Relaxed structures from a DFT study of Al on Ti's site at the top of the slip by 1/2[1-10] on (110) in TiN (Fm-3m)

They can include metastable forms and reference structures, such as a clean host or a free molecule. Learned potentials proposed many of the starting structures, and made any amorphous part.

A guest at one site (AlN60Ti59), relaxed in r2SCAN with the slip held:
120
Lattice="5.9855 -4.2324 0 5.9855 4.2324 0 0 -2.1162 22.8036" pbc="T T T"
Ti 4.489 -2.116 0.8
Ti 7.482 -2.117 0.796
N 1.496 0 0.798
N 4.489 0 0.798
N 7.482 0 0.798
N 10.474 0 0.798
Ti 4.489 2.116 0.8
Ti 7.482 2.116 0.798
Ti 5.984 -4.232 2.305
N 2.993 -2.117 2.298
N 5.986 -2.116 2.298
N 8.978 -2.116 2.298
Ti 2.994 0 2.305
Ti 5.986 0 2.306
Ti 8.977 0 2.306
N 5.985 2.116 2.298
Ti 4.487 -2.116 3.786
Ti 7.482 -2.117 3.784
N 1.496 -0.001 3.794
N 4.488 0 3.795
N 7.482 0 3.795
N 10.476 0 3.795
Ti 4.491 2.116 3.786
Ti 7.482 2.117 3.784
Ti 5.988 -4.232 5.292
N 2.993 -2.116 5.295
N 5.986 -2.116 5.295
N 8.978 -2.116 5.295
Ti 2.99 0 5.292
Ti 5.984 0 5.285
Ti 8.98 0 5.285
N 5.985 2.116 5.295
Ti 4.489 -2.116 6.804
Ti 7.482 -2.121 6.804
N 1.496 0 6.794
N 4.488 0 6.788
N 7.482 0 6.784
N 10.476 0 6.788
Ti 4.489 2.116 6.804
Ti 7.482 2.121 6.803
Ti 5.991 -4.232 8.304
N 2.989 -2.116 8.311
N 5.989 -2.116 8.31
N 8.974 -2.116 8.31
Ti 2.988 0 8.304
Ti 5.983 0 8.293
Ti 8.98 0 8.293
N 5.989 2.116 8.311
Ti 4.49 -2.116 9.702
Ti 7.482 -2.096 9.708
N 4.477 0 9.724
N 7.482 0 9.729
N 10.486 0 9.724
Ti 4.488 2.116 9.702
Ti 7.482 2.097 9.708
N 1.496 -0.001 9.808
Ti 4.472 -4.233 11.71
Al 7.482 -4.233 11.706
N 7.482 -2.16 11.704
N 1.496 -2.073 11.705
N 4.489 -2.116 11.689
N 10.475 -2.116 11.689
Ti 4.506 0 11.71
Ti 7.482 0 11.707
N 6.026 -4.232 13.01
N 2.952 0 13.01
Ti 2.995 -2.146 13.11
Ti 5.985 -2.087 13.11
Ti 8.979 -2.087 13.11
N 5.993 0 13.1
N 8.971 0 13.1
Ti 5.984 2.086 13.11
Ti 4.476 -4.232 14.615
Ti 7.482 -4.232 14.627
N 1.496 -2.115 14.622
N 4.489 -2.116 14.617
N 7.482 -2.117 14.622
N 10.475 -2.116 14.617
Ti 4.502 0 14.615
Ti 7.482 0 14.597
N 5.989 -4.233 16.106
Ti 2.997 -2.108 16.114
Ti 5.981 -2.124 16.113
Ti 8.983 -2.124 16.113
N 2.989 0 16.106
N 5.987 0 16.114
N 8.976 0 16.114
Ti 5.981 2.124 16.114
Ti 4.499 -4.232 17.61
Ti 7.482 -4.233 17.613
N 1.496 -2.115 17.608
N 4.489 -2.116 17.61
N 7.482 -2.117 17.608
N 10.474 -2.116 17.61
Ti 4.48 0 17.61
Ti 7.482 0 17.62
N 5.986 -4.232 19.108
Ti 2.992 -2.118 19.103
Ti 5.985 -2.115 19.102
Ti 8.978 -2.115 19.102
N 2.992 0 19.108
N 5.984 0 19.105
N 8.979 0 19.105
Ti 5.986 2.115 19.103
Ti 4.486 -4.232 20.607
Ti 7.482 -4.232 20.606
N 1.496 -2.117 20.606
N 4.49 -2.116 20.606
N 7.482 -2.115 20.607
N 10.474 -2.116 20.606
Ti 4.493 0 20.607
Ti 7.482 0 20.609
N 5.985 -4.232 22.102
Ti 2.992 -2.117 22.101
Ti 5.985 -2.116 22.102
Ti 8.979 -2.116 22.102
N 2.993 0 22.102
N 5.985 0 22.104
N 8.979 0 22.104
Ti 5.987 2.116 22.101

A guest at one site (AlN60Ti59), relaxed in r2SCAN with the slip held:
120
Lattice="5.9855 -4.2324 0 5.9855 4.2324 0 0 -2.1162 22.8036" pbc="T T T"
Ti 4.489 -2.117 0.795
Ti 7.482 -2.117 0.795
N 1.496 0 0.796
N 4.49 0 0.796
N 7.481 0 0.796
N 10.475 0 0.796
Ti 4.489 2.117 0.796
Ti 7.482 2.117 0.796
Ti 5.985 -4.232 2.304
N 2.993 -2.116 2.295
N 5.985 -2.116 2.295
N 8.978 -2.116 2.295
Ti 2.993 0 2.302
Ti 5.985 0 2.303
Ti 8.978 0 2.302
N 5.985 2.116 2.295
Ti 4.487 -2.116 3.783
Ti 7.484 -2.116 3.783
N 1.495 0 3.79
N 4.49 0 3.79
N 7.481 0 3.79
N 10.476 0 3.79
Ti 4.488 2.116 3.782
Ti 7.483 2.116 3.782
Ti 5.985 -4.232 5.286
N 2.993 -2.116 5.292
N 5.985 -2.116 5.289
N 8.978 -2.116 5.292
Ti 2.992 0 5.276
Ti 5.985 -0.001 5.285
Ti 8.979 0 5.276
N 5.985 2.116 5.289
Ti 4.491 -2.116 6.802
Ti 7.48 -2.116 6.802
N 1.496 -0.001 6.782
N 4.49 0 6.782
N 7.481 0 6.782
N 10.475 -0.001 6.782
Ti 4.491 2.116 6.795
Ti 7.48 2.116 6.795
Ti 5.985 -4.228 8.303
N 2.996 -2.116 8.312
N 5.985 -2.116 8.302
N 8.975 -2.116 8.312
Ti 2.992 0 8.287
Ti 5.985 -0.004 8.304
Ti 8.979 0 8.287
N 5.985 2.116 8.299
Ti 4.5 -2.116 9.717
Ti 7.471 -2.116 9.717
N 1.502 0.004 9.722
N 4.485 -0.004 9.722
N 7.486 -0.004 9.722
N 10.469 0.004 9.722
Ti 4.492 2.116 9.7
Ti 7.479 2.116 9.7
Ti 4.482 -4.245 11.709
Ti 7.489 -4.245 11.709
N 1.49 -2.116 11.696
N 4.55 -2.116 11.735
N 7.421 -2.116 11.735
N 10.481 -2.116 11.696
Ti 4.481 0.012 11.709
Ti 7.49 0.012 11.709
N 5.985 -4.174 13.109
Ti 3.002 -2.117 13.102
Al 5.985 -2.116 13.089
Ti 8.969 -2.117 13.102
N 5.985 -0.057 13.109
N 2.993 0 13.106
N 8.978 0 13.106
Ti 5.985 2.116 13.125
Ti 4.479 -4.248 14.614
Ti 7.492 -4.248 14.614
N 1.501 -2.116 14.62
N 4.542 -2.116 14.583
N 7.429 -2.116 14.583
N 10.47 -2.116 14.62
Ti 4.479 0.015 14.615
Ti 7.492 0.015 14.615
N 5.985 -4.236 16.115
Ti 2.976 -2.116 16.125
Ti 5.985 -2.116 16.131
Ti 8.995 -2.116 16.125
N 2.992 0 16.116
N 5.985 0.004 16.115
N 8.979 0 16.116
Ti 5.985 2.117 16.126
Ti 4.487 -4.226 17.618
Ti 7.484 -4.226 17.618
N 1.498 -2.116 17.613
N 4.49 -2.116 17.606
N 7.481 -2.116 17.606
N 10.473 -2.116 17.613
Ti 4.488 -0.007 17.617
Ti 7.483 -0.007 17.617
N 5.985 -4.231 19.106
Ti 2.999 -2.116 19.095
Ti 5.985 -2.116 19.106
Ti 8.972 -2.116 19.095
N 2.993 0 19.109
N 5.985 -0.002 19.106
N 8.978 0 19.109
Ti 5.985 2.116 19.094
Ti 4.49 -4.234 20.608
Ti 7.481 -4.234 20.608
N 1.497 -2.116 20.605
N 4.488 -2.116 20.607
N 7.483 -2.116 20.607
N 10.474 -2.116 20.605
Ti 4.49 0.002 20.608
Ti 7.481 0.002 20.608
N 5.985 -4.233 22.103
Ti 2.992 -2.116 22.103
Ti 5.985 -2.116 22.102
Ti 8.979 -2.116 22.103
N 2.993 0 22.102
N 5.985 0 22.103
N 8.978 0 22.102
Ti 5.985 2.116 22.105

A guest at one site (AlN60Ti59), relaxed in r2SCAN with the slip held:
120
Lattice="5.9855 -4.2324 0 5.9855 4.2324 0 0 -2.1162 22.8036" pbc="T T T"
Ti 4.488 -2.116 0.794
Ti 7.482 -2.117 0.793
N 1.496 -0.001 0.794
N 4.489 0 0.794
N 7.482 0.001 0.794
N 10.475 0 0.794
Ti 4.49 2.116 0.794
Ti 7.482 2.117 0.796
Ti 5.986 -4.233 2.3
N 2.994 -2.116 2.293
N 5.985 -2.116 2.292
N 8.979 -2.116 2.292
Ti 2.992 0 2.3
Ti 5.986 0 2.3
Ti 8.978 0 2.3
N 5.985 2.116 2.293
Ti 4.489 -2.116 3.781
Ti 7.482 -2.116 3.778
N 1.496 0 3.788
N 4.489 0 3.787
N 7.482 0 3.788
N 10.475 0 3.787
Ti 4.489 2.116 3.781
Ti 7.482 2.116 3.778
Ti 5.985 -4.232 5.279
N 2.992 -2.116 5.287
N 5.986 -2.116 5.287
N 8.978 -2.116 5.287
Ti 2.993 0 5.279
Ti 5.985 0 5.278
Ti 8.979 0 5.278
N 5.986 2.116 5.287
Ti 4.489 -2.116 6.793
Ti 7.482 -2.117 6.793
N 1.496 0 6.779
N 4.488 0 6.778
N 7.482 0 6.779
N 10.475 0 6.778
Ti 4.489 2.116 6.793
Ti 7.482 2.117 6.792
Ti 5.986 -4.232 8.294
N 2.993 -2.116 8.303
N 5.986 -2.116 8.303
N 8.978 -2.116 8.303
Ti 2.992 0 8.294
Ti 5.985 0 8.292
Ti 8.979 0 8.292
N 5.986 2.116 8.303
Ti 4.489 -2.116 9.702
Ti 7.482 -2.115 9.702
N 1.496 0 9.721
N 4.494 0 9.719
N 7.482 0 9.713
N 10.469 0 9.719
Ti 4.489 2.116 9.702
Ti 7.482 2.116 9.702
Ti 4.508 -4.233 11.704
Ti 7.482 -4.233 11.714
N 1.496 -2.113 11.696
N 4.489 -2.116 11.696
N 7.482 -2.119 11.696
N 10.474 -2.116 11.696
Ti 4.47 -0.001 11.704
Ti 7.482 0 11.717
Ti 2.997 -2.137 13.118
Ti 5.98 -2.096 13.118
Ti 8.983 -2.096 13.118
N 5.988 0 13.108
N 8.976 0 13.108
Ti 5.981 2.096 13.118
N 6.035 -4.232 13.178
N 2.943 0 13.178
Ti 4.48 -4.233 14.601
N 7.482 -2.193 14.629
N 4.489 -2.116 14.629
N 10.475 -2.116 14.629
N 1.496 -2.039 14.629
Ti 4.498 0 14.601
Ti 7.482 0 14.619
Al 7.482 -4.232 14.654
N 6.032 -4.233 16.078
Ti 2.998 -2.132 16.128
Ti 5.98 -2.1 16.128
Ti 8.984 -2.1 16.128
N 2.947 0 16.078
N 5.99 0 16.114
N 8.973 0 16.114
Ti 5.98 2.1 16.128
Ti 4.481 -4.232 17.613
Ti 7.482 -4.232 17.637
N 1.496 -2.117 17.615
N 4.489 -2.116 17.613
N 7.482 -2.115 17.615
N 10.475 -2.116 17.613
Ti 4.498 0 17.613
Ti 7.482 0 17.624
N 5.984 -4.233 19.105
Ti 2.995 -2.114 19.097
Ti 5.983 -2.118 19.097
Ti 8.981 -2.118 19.097
N 2.994 0 19.105
N 5.984 0 19.109
N 8.98 0 19.109
Ti 5.983 2.118 19.097
Ti 4.494 -4.232 20.601
Ti 7.482 -4.233 20.609
N 1.496 -2.116 20.604
N 4.489 -2.116 20.606
N 7.482 -2.117 20.604
N 10.475 -2.116 20.606
Ti 4.484 0 20.601
Ti 7.482 0 20.607
N 5.984 -4.232 22.102
Ti 2.992 -2.116 22.103
Ti 5.987 -2.117 22.102
Ti 8.977 -2.117 22.102
N 2.994 0 22.102
N 5.985 0 22.101
N 8.978 0 22.101
Ti 5.986 2.117 22.103

A guest at one site (AlN60Ti59), relaxed in r2SCAN with the slip held:
120
Lattice="5.9855 -4.2324 0 5.9855 4.2324 0 0 -2.1162 22.8036" pbc="T T T"
Ti 4.481 -2.116 0.792
Ti 7.482 -2.116 0.806
N 1.496 -0.001 0.792
N 4.489 0 0.791
N 7.482 0.001 0.792
N 10.475 0 0.791
Ti 4.497 2.116 0.792
Ti 7.482 2.116 0.785
Ti 5.982 -4.23 2.293
N 2.992 -2.116 2.289
N 5.985 -2.116 2.284
N 8.978 -2.116 2.284
Ti 2.996 0.002 2.293
Ti 5.982 -0.002 2.293
Ti 8.982 -0.002 2.293
N 5.986 2.116 2.289
Ti 4.497 -2.116 3.77
Ti 7.482 -2.117 3.776
N 1.496 0.001 3.781
N 4.489 0 3.784
N 7.482 -0.001 3.781
N 10.475 0 3.784
Ti 4.481 2.116 3.77
Ti 7.482 2.117 3.777
Ti 5.985 -4.233 5.275
N 2.993 -2.116 5.282
N 5.985 -2.116 5.283
N 8.978 -2.116 5.283
Ti 2.993 0 5.275
Ti 5.987 0 5.276
Ti 8.977 0 5.276
N 5.985 2.116 5.282
Ti 4.488 -2.116 6.789
Ti 7.482 -2.117 6.787
N 1.496 -0.001 6.774
N 4.489 0 6.774
N 7.482 0.001 6.774
N 10.475 0 6.774
Ti 4.49 2.116 6.789
Ti 7.482 2.117 6.792
Ti 5.985 -4.233 8.287
N 2.993 -2.116 8.299
N 5.985 -2.116 8.298
N 8.979 -2.116 8.298
Ti 2.993 0 8.287
Ti 5.986 0 8.286
Ti 8.978 0 8.286
N 5.985 2.116 8.299
Ti 4.489 -2.116 9.699
Ti 7.482 -2.116 9.697
N 1.496 0 9.715
N 4.489 0 9.715
N 7.482 0 9.715
N 10.474 0 9.715
Ti 4.49 2.117 9.699
Ti 7.482 2.116 9.698
Ti 4.487 -4.233 11.712
Ti 7.482 -4.232 11.711
N 1.496 -2.117 11.694
N 4.489 -2.116 11.695
N 7.482 -2.115 11.694
N 10.474 -2.116 11.695
Ti 4.491 0 11.712
Ti 7.482 -0.001 11.709
N 5.986 -4.232 13.108
Ti 2.992 -2.117 13.12
Ti 5.986 -2.116 13.12
Ti 8.978 -2.116 13.12
N 2.993 0 13.108
N 5.985 0 13.112
N 8.979 0 13.112
Ti 5.986 2.116 13.12
Ti 4.494 -4.233 14.624
Ti 7.482 -4.232 14.615
N 1.496 -2.115 14.636
N 4.489 -2.116 14.633
N 7.482 -2.117 14.636
N 10.475 -2.116 14.633
Ti 4.485 0 14.624
Ti 7.482 -0.001 14.619
N 5.985 -4.233 16.129
Ti 2.997 -2.112 16.138
Ti 5.981 -2.12 16.137
Ti 8.982 -2.12 16.137
N 2.993 0 16.129
N 5.985 0 16.124
N 8.978 0 16.124
Ti 5.982 2.12 16.138
Ti 4.475 -4.232 17.631
Ti 7.482 -4.233 17.616
N 1.496 -2.119 17.622
N 4.489 -2.116 17.623
N 7.482 -2.113 17.622
N 10.475 -2.116 17.623
Ti 4.503 0 17.631
Ti 7.482 0 17.638
Ti 3 -2.127 19.105
Ti 5.978 -2.106 19.105
Ti 8.985 -2.106 19.105
N 5.985 0 19.119
N 8.979 0 19.119
Ti 5.979 2.106 19.105
N 6.035 -4.233 19.161
N 2.943 0 19.161
Ti 4.478 -4.232 20.611
Al 7.482 -4.232 20.613
N 7.482 -2.19 20.609
N 4.489 -2.116 20.61
N 10.475 -2.116 20.61
N 1.496 -2.042 20.61
Ti 4.501 0 20.611
Ti 7.482 0 20.605
N 6.034 -4.232 22.054
Ti 2.999 -2.136 22.104
Ti 5.979 -2.097 22.104
Ti 8.984 -2.097 22.104
N 2.944 0 22.054
N 5.988 0 22.098
N 8.976 0 22.098
Ti 5.979 2.097 22.104

A guest at one site (AlN60Ti59), relaxed in r2SCAN with the slip held:
120
Lattice="5.9855 -4.2324 0 5.9855 4.2324 0 0 -2.1162 22.8036" pbc="T T T"
N 4.539 0 0.747
N 7.432 0 0.747
Ti 4.482 -2.133 0.795
Ti 7.489 -2.133 0.795
N 1.496 0 0.789
N 10.475 0 0.789
Ti 4.483 2.132 0.796
Ti 7.488 2.132 0.796
Ti 5.985 -4.232 2.289
N 2.993 -2.116 2.288
N 5.985 -2.118 2.289
N 8.978 -2.116 2.288
Ti 2.982 0 2.296
Ti 5.985 0 2.311
Ti 8.989 0 2.296
N 5.985 2.118 2.29
Ti 4.485 -2.114 3.771
Ti 7.486 -2.114 3.771
N 1.495 0 3.784
N 4.489 0 3.778
N 7.482 0 3.778
N 10.476 0 3.784
Ti 4.486 2.114 3.771
Ti 7.485 2.114 3.771
Ti 5.985 -4.232 5.272
N 2.993 -2.116 5.282
N 5.985 -2.115 5.279
N 8.978 -2.116 5.282
Ti 3.002 0 5.267
Ti 5.985 -0.001 5.275
Ti 8.969 0 5.267
N 5.985 2.115 5.279
Ti 4.49 -2.118 6.789
Ti 7.481 -2.118 6.789
N 1.497 0 6.772
N 4.489 0 6.774
N 7.482 0 6.774
N 10.474 0 6.772
Ti 4.49 2.118 6.789
Ti 7.481 2.118 6.789
Ti 5.985 -4.232 8.289
N 2.993 -2.116 8.298
N 5.985 -2.117 8.296
N 8.978 -2.116 8.298
Ti 2.993 0 8.285
Ti 5.985 0 8.283
Ti 8.978 0 8.285
N 5.985 2.117 8.296
Ti 4.49 -2.116 9.697
Ti 7.481 -2.116 9.697
N 1.498 0 9.713
N 4.49 0 9.712
N 7.481 0 9.712
N 10.473 0 9.713
Ti 4.49 2.117 9.696
Ti 7.481 2.117 9.696
Ti 4.49 -4.233 11.71
Ti 7.481 -4.233 11.71
N 1.498 -2.116 11.693
N 4.49 -2.116 11.694
N 7.481 -2.116 11.694
N 10.473 -2.116 11.693
Ti 4.49 0 11.709
Ti 7.481 0 11.709
N 5.985 -4.233 13.109
Ti 2.993 -2.116 13.121
Ti 5.985 -2.117 13.122
Ti 8.978 -2.116 13.121
N 2.993 0 13.108
N 5.985 0.001 13.11
N 8.978 0 13.108
Ti 5.985 2.116 13.117
Ti 4.49 -4.235 14.617
Ti 7.481 -4.235 14.617
N 1.497 -2.116 14.634
N 4.489 -2.116 14.632
N 7.482 -2.116 14.632
N 10.474 -2.116 14.634
Ti 4.49 0.002 14.616
Ti 7.481 0.002 14.616
N 5.985 -4.231 16.127
Ti 3.002 -2.116 16.139
Ti 5.985 -2.116 16.131
Ti 8.969 -2.116 16.139
N 2.993 0 16.124
N 5.985 -0.001 16.127
N 8.978 0 16.124
Ti 5.985 2.116 16.134
Ti 4.486 -4.23 17.635
Ti 7.485 -4.23 17.635
N 1.495 -2.116 17.622
N 4.489 -2.116 17.628
N 7.482 -2.116 17.628
N 10.476 -2.116 17.622
Ti 4.485 -0.003 17.635
Ti 7.486 -0.003 17.635
N 5.985 -4.235 19.116
Ti 2.982 -2.116 19.11
Ti 5.985 -2.116 19.095
Ti 8.989 -2.116 19.11
N 2.993 0 19.118
N 5.985 0.002 19.116
N 8.978 0 19.118
Ti 5.985 2.116 19.117
Ti 4.483 -4.249 20.61
Ti 7.488 -4.249 20.61
N 1.496 -2.116 20.616
N 10.475 -2.116 20.616
Ti 4.482 0.016 20.611
Ti 7.489 0.016 20.611
N 4.539 -2.116 20.659
N 7.432 -2.116 20.659
N 5.985 -4.159 22.104
Ti 2.986 -2.116 22.105
Al 5.985 -2.116 22.105
Ti 8.985 -2.116 22.105
N 5.985 -0.073 22.105
N 2.993 0 22.105
N 8.978 0 22.105
Ti 5.985 2.116 22.105
